Relaxed structures: C2/m Y2Si2O7(110) on Fd-3m Ge(111)

3 cells of Y2Si2O7(110) on 6 of Ge(111), with [1-1-2] along [10-1]; the film is strained by +2.9% and +1.9% in the plane and −2.0% along its normal. The learned potential PET-MAD placed the film on the substrate, for up to three pairs of terminations. DFT then relaxed up to 6 Å on each side of the interface, with the rest of the substrate held and the rest of the film rigid, and the same atoms of each slab alone.

The interface (84 Ge, 6 H, 84 O, 24 Si and 24 Y atoms), relaxed in r2SCAN+rVV10:
222
Lattice="-8.0016 0 0 2.0004 -10.3944 0 0 0 57.6" pbc="T T F"
H -3.99 -9.239 6.768
H 0.011 -9.239 6.768
H -5.991 -5.774 6.768
H -1.99 -5.774 6.768
H -3.99 -2.309 6.768
H 0.011 -2.309 6.768
Ge -3.992 -9.238 8.31
Ge 0.009 -9.238 8.31
Ge -5.992 -5.773 8.31
Ge -1.992 -5.773 8.31
Ge -3.992 -2.308 8.31
Ge 0.009 -2.308 8.31
Ge -5.993 -8.083 9.089
Ge -1.992 -8.083 9.089
Ge -3.993 -4.618 9.089
Ge 0.008 -4.618 9.089
Ge -5.993 -1.153 9.089
Ge -1.992 -1.153 9.089
Ge -5.994 -8.084 11.534
Ge -1.993 -8.084 11.534
Ge -3.993 -4.619 11.534
Ge 0.008 -4.619 11.534
Ge -5.994 -1.154 11.534
Ge -1.993 -1.154 11.534
Ge -3.994 -6.929 12.356
Ge 0.007 -6.929 12.356
Ge -5.994 -3.464 12.356
Ge -1.994 -3.464 12.356
Ge -7.995 0 12.356
Ge -3.994 0 12.356
Ge -4.001 -6.93 14.806
Ge 0 -6.93 14.806
Ge -6.001 -3.465 14.806
Ge -2 -3.465 14.806
Ge -4.001 0 14.806
Ge 0 0 14.806
Ge -4.001 -9.239 15.622
Ge 0 -9.239 15.622
Ge -6.001 -5.775 15.622
Ge -2 -5.775 15.622
Ge -4.001 -2.31 15.622
Ge 0 -2.31 15.622
Ge -4.001 -9.239 18.072
Ge 0 -9.239 18.072
Ge -6.001 -5.775 18.072
Ge -2 -5.775 18.072
Ge -4.001 -2.31 18.072
Ge 0 -2.31 18.072
Ge -6.001 -8.085 18.889
Ge -2 -8.085 18.889
Ge -4.001 -4.62 18.889
Ge 0 -4.62 18.889
Ge -6.001 -1.155 18.889
Ge -2 -1.155 18.889
Ge -6.001 -8.085 21.339
Ge -2 -8.085 21.339
Ge -4.001 -4.62 21.339
Ge 0 -4.62 21.339
Ge -6.001 -1.155 21.339
Ge -2 -1.155 21.339
Ge -4.001 -6.93 22.155
Ge 0 -6.93 22.155
Ge -6.001 -3.465 22.155
Ge -2 -3.465 22.155
Ge -4.001 0 22.155
Ge 0 0 22.155
Ge 1.982 -10.385 24.641
Ge -4.029 -6.903 24.593
Ge 0.025 -6.916 24.603
Ge -1.999 -3.456 24.613
Ge -3.999 -0.01 24.605
Ge -5.983 -3.446 24.655
Ge -2.003 -5.773 25.334
Ge -3.986 -9.216 25.356
Ge -0.043 -9.213 25.445
Ge -6.004 -5.748 25.471
Ge -3.977 -2.292 25.508
Ge -0.001 -2.31 25.46
Ge -4.041 -9.264 27.793
Ge -1.989 -5.695 27.76
Ge 0.05 -9.123 27.912
Ge -6.01 -5.794 27.931
Ge 0.013 -2.485 27.96
Ge -3.894 -2.361 28.055
Ge -5.992 -1.188 28.388
Ge -2.097 -7.995 28.62
Ge -1.839 -1.03 28.744
Ge -5.898 -8.084 28.761
Ge -4.002 -4.69 28.773
Ge -0.014 -4.76 28.931
O -2.316 -7.595 30.521
O -1.428 -0.576 30.578
O -5.837 -3.828 30.926
O -2.802 -10.202 31.095
Y -2.27 -5.208 31.233
O -1.786 -3.152 31.213
Y -5.768 -1.74 31.326
Y 0.966 -8.512 31.365
O -6.507 -6.488 31.425
Si -2.467 -8.78 31.709
Si -1.301 -1.74 31.766
Si -5.815 -5.111 31.895
O -0.995 -8.681 32.441
O -4.233 -5.311 32.379
O 0.244 -1.671 32.353
O -3.611 -8.331 32.808
O -2.278 -1.272 32.993
O -6.699 -4.679 33.24
O -6.221 -8.9 33.317
O -1.453 -5.377 33.28
O -4.926 -1.907 33.358
Si -4.734 -8.675 33.983
Si -0.033 -5.183 34.08
Si -3.456 -1.717 34.055
Y -3.634 -5.343 34.524
Y -6.983 -1.937 34.536
Y -0.306 -8.848 34.566
O -4.357 -10.06 34.759
O 0.286 -6.606 34.814
O -3.056 -3.122 34.78
O -4.702 -7.348 34.95
O -0.085 -3.878 35.081
O -3.396 -0.416 35.054
O -1.883 -8.254 36.118
O -5.217 -4.789 36.118
O -0.549 -1.325 36.118
O 1.194 -9.003 36.183
O -2.14 -5.538 36.183
O -5.474 -2.074 36.183
Y -2.946 -10.257 36.522
Y -6.28 -6.792 36.522
Y -1.612 -3.327 36.522
Si 1.541 -10.353 37.026
Si -1.793 -6.888 37.026
Si -5.127 -3.423 37.026
O -4.983 -10.259 37.726
O -0.315 -6.795 37.726
O -3.649 -3.33 37.726
O -2.959 -6.987 38.171
O -6.294 -3.522 38.171
O -1.626 -0.058 38.171
O -5.608 -7.18 38.608
O -0.94 -3.715 38.608
O -4.274 -0.25 38.608
Si -4.131 -7.086 39.311
Si 0.537 -3.621 39.311
Si -2.797 -0.157 39.311
Y 0.357 -7.181 39.812
Y -2.977 -3.717 39.812
Y -6.311 -0.252 39.812
O -0.707 -9.184 40.218
O -3.785 -8.437 40.152
O -4.041 -5.719 40.218
O 0.883 -4.972 40.152
O -7.375 -2.254 40.218
O -2.451 -1.507 40.152
O -5.881 -10.097 41.392
O -1.214 -6.632 41.392
O -4.547 -3.167 41.392
O -6.139 -7.381 41.457
O -1.471 -3.916 41.457
O -4.805 -0.451 41.457
Y -2.277 -8.634 41.796
Y -5.611 -5.17 41.796
Y -0.943 -1.705 41.796
Si -5.791 -8.73 42.3
Si -1.124 -5.265 42.3
Si -4.458 -1.8 42.3
O -4.313 -8.637 42.999
O 0.354 -5.172 42.999
O -2.98 -1.707 42.999
O 1.044 -8.829 43.445
O -2.29 -5.365 43.445
O -5.624 -1.9 43.445
O -1.605 -9.022 43.882
O -4.939 -5.557 43.882
O -0.271 -2.092 43.882
Si -0.128 -8.928 44.585
Si -3.462 -5.464 44.585
Si -6.796 -1.999 44.585
Y -3.642 -9.024 45.086
Y 1.026 -5.559 45.086
Y -2.308 -2.094 45.086
O 0.218 -10.279 45.426
O -3.116 -6.814 45.426
O -6.45 -3.35 45.426
O -0.038 -7.561 45.492
O -3.372 -4.097 45.492
O -6.706 -0.632 45.492
O -5.215 -8.471 46.582
O -0.547 -5.007 46.582
O -3.881 -1.542 46.582
O -2.196 -9.225 46.813
O -5.53 -5.761 46.813
O -0.862 -2.296 46.813
Y -1.606 -6.987 47.063
Y -4.94 -3.522 47.063
Y -0.273 -0.057 47.063
Si -5.193 -7.165 47.577
Si -0.525 -3.7 47.577
Si -3.859 -0.235 47.577
O -3.712 -7 48.28
O -7.046 -3.535 48.28
O -2.378 -0.07 48.28
O -6.381 -7.527 48.643
O -1.713 -4.062 48.643
O -5.047 -0.598 48.643
O -0.955 -7.091 49.2
O -4.289 -3.626 49.2
O -7.623 -0.162 49.2
Si 0.572 -7.217 49.9
Si -2.762 -3.752 49.9
Si -6.096 -0.287 49.9
Y -2.883 -7.219 50.242
Y -6.217 -3.754 50.242
Y -1.55 -0.289 50.242
O -3.613 -9.278 50.557
O 1.054 -5.814 50.557
O -2.28 -2.349 50.557
O 0.431 -8.57 50.795
O -2.904 -5.105 50.795
O -6.237 -1.64 50.795

The strained slab of C2/m Y2Si2O7(110) alone (84 O, 24 Si and 24 Y atoms), relaxed in r2SCAN+rVV10:
132
Lattice="-8.0016 0 0 2.0004 -10.3944 0 0 0 33.6" pbc="T T F"
O -2.336 -7.224 6.83
O -5.67 -3.759 6.83
O -1.003 -0.294 6.83
O -2.971 -9.972 7.062
O -6.304 -6.508 7.061
O -1.637 -3.043 7.061
Y 0.97 -8.57 7.355
Y -2.364 -5.105 7.356
Y -5.698 -1.64 7.356
Si -2.478 -8.576 7.722
Si -5.812 -5.111 7.722
Si -1.145 -1.646 7.722
O -0.951 -8.719 8.408
O -4.285 -5.254 8.408
O -7.619 -1.789 8.408
O -3.517 -8.265 8.984
O -6.851 -4.8 8.984
O -2.184 -1.335 8.984
O -6.196 -8.798 9.316
O -1.529 -5.333 9.317
O -4.863 -1.868 9.317
Si -4.721 -8.64 10.031
Si -0.053 -5.175 10.031
Si -3.387 -1.71 10.031
Y -0.308 -8.826 10.546
Y -3.642 -5.361 10.546
Y -6.976 -1.896 10.546
O -4.388 -10.047 10.789
O 0.28 -6.582 10.789
O -3.054 -3.118 10.789
O -4.704 -7.336 11.031
O -0.036 -3.871 11.031
O -3.37 -0.406 11.031
O -1.875 -8.244 12.114
O -5.209 -4.779 12.114
O -0.541 -1.314 12.114
O 1.202 -8.993 12.178
O -2.132 -5.528 12.178
O -5.466 -2.063 12.178
Y -2.938 -10.246 12.517
Y -6.272 -6.782 12.517
Y -1.604 -3.317 12.517
Si 1.549 -10.342 13.021
Si -1.785 -6.877 13.021
Si -5.119 -3.412 13.021
O -4.975 -10.249 13.721
O -0.307 -6.784 13.721
O -3.641 -3.319 13.721
O -2.952 -6.977 14.166
O -6.286 -3.512 14.166
O -1.618 -0.047 14.166
O -5.6 -7.169 14.603
O -0.932 -3.704 14.603
O -4.266 -0.239 14.603
Si -4.123 -7.076 15.306
Si 0.545 -3.611 15.306
Si -2.789 -0.146 15.306
Y 0.365 -7.171 15.808
Y -2.969 -3.706 15.808
Y -6.303 -0.241 15.808
O -3.777 -8.426 16.148
O 0.891 -4.962 16.148
O -2.443 -1.497 16.148
O -0.699 -9.173 16.213
O -4.033 -5.708 16.213
O -7.367 -2.244 16.213
O -5.873 -10.086 17.388
O -1.206 -6.621 17.388
O -4.54 -3.156 17.388
O -6.131 -7.37 17.452
O -1.463 -3.905 17.452
O -4.797 -0.441 17.452
Y -2.269 -8.624 17.791
Y -5.603 -5.159 17.791
Y -0.935 -1.694 17.791
Si -5.783 -8.72 18.295
Si -1.116 -5.255 18.295
Si -4.45 -1.79 18.295
O -4.305 -8.626 18.995
O 0.362 -5.162 18.995
O -2.972 -1.697 18.995
O 1.052 -8.819 19.44
O -2.282 -5.354 19.44
O -5.616 -1.889 19.44
O -1.597 -9.011 19.877
O -4.931 -5.546 19.877
O -0.263 -2.082 19.877
Si -0.12 -8.918 20.58
Si -3.454 -5.453 20.58
Si -6.788 -1.988 20.58
Y -3.634 -9.013 21.082
Y 1.034 -5.548 21.082
Y -2.3 -2.084 21.082
O 0.226 -10.269 21.422
O -3.108 -6.804 21.422
O -6.442 -3.339 21.422
O -0.03 -7.551 21.487
O -3.364 -4.086 21.487
O -6.698 -0.621 21.487
O -5.207 -8.461 22.577
O -0.539 -4.996 22.577
O -3.873 -1.531 22.577
O -2.188 -9.215 22.808
O -5.522 -5.75 22.808
O -0.854 -2.285 22.808
Y -1.598 -6.976 23.058
Y -4.932 -3.511 23.058
Y -0.265 -0.046 23.058
Si -5.185 -7.154 23.572
Si -0.517 -3.689 23.572
Si -3.851 -0.224 23.572
O -3.704 -6.989 24.275
O -7.038 -3.524 24.275
O -2.37 -0.06 24.275
O -6.373 -7.517 24.638
O -1.705 -4.052 24.638
O -5.039 -0.587 24.638
O -0.947 -7.081 25.196
O -4.281 -3.616 25.196
O -7.615 -0.151 25.196
Si 0.58 -7.206 25.895
Si -2.755 -3.741 25.895
Si -6.089 -0.277 25.895
Y -2.875 -7.208 26.238
Y -6.209 -3.743 26.238
Y -1.542 -0.279 26.238
O -3.606 -9.268 26.552
O 1.062 -5.803 26.552
O -2.272 -2.338 26.552
O 0.438 -8.559 26.79
O -2.896 -5.094 26.79
O -6.23 -1.63 26.79
